Relaxed surfaces of TlAg2GaTe4 (I-4)

Miller indices refer to the conventional cell with roughly a = 6.5 Å, c = 12.7 Å. A slab's termination, or an adsorbate's site, needn't be the most stable one. Unless it was free, the lattice is the bulk crystal's, which may come from another functional.

A (100) slab with H added as an adsorbate (Ag6Ga3HTe12Tl3, net moment 1 μB), relaxed in r2SCAN with the first 14 atoms held:
25
Lattice="6.4475 0 0 0 12.6839 0 0 0 24.1045" pbc="T T F"
Te 2.442 5.518 5.768
Te 4.514 7.383 6.104
Ag 0.343 6.033 7.573
Tl 1.132 11.645 7.8
Ag 2.541 3.837 7.886
Ga 3.795 8.918 8.037
Te 1.629 8.026 9.074
Te 4.952 4.658 9.207
Te 4.72 11 9.174
Te 1.595 1.684 9.306
Ag 3.224 0 10.802
Ga 0 3.171 10.802
Tl 3.224 6.342 10.802
Ag 0 9.513 10.802
Te 5.198 1.448 12.325
Te 1.393 4.794 12.416
Te 4.809 7.992 12.535
Te 1.545 11.186 12.528
Ag 3.559 3.371 13.191
Ga 2.616 9.097 13.469
Ag 6.303 6.295 14.323
Tl 5.917 10.362 14.91
H 5.969 3.227 15.541
Te 4.747 4.355 15.469
Te 1.632 8.058 15.546
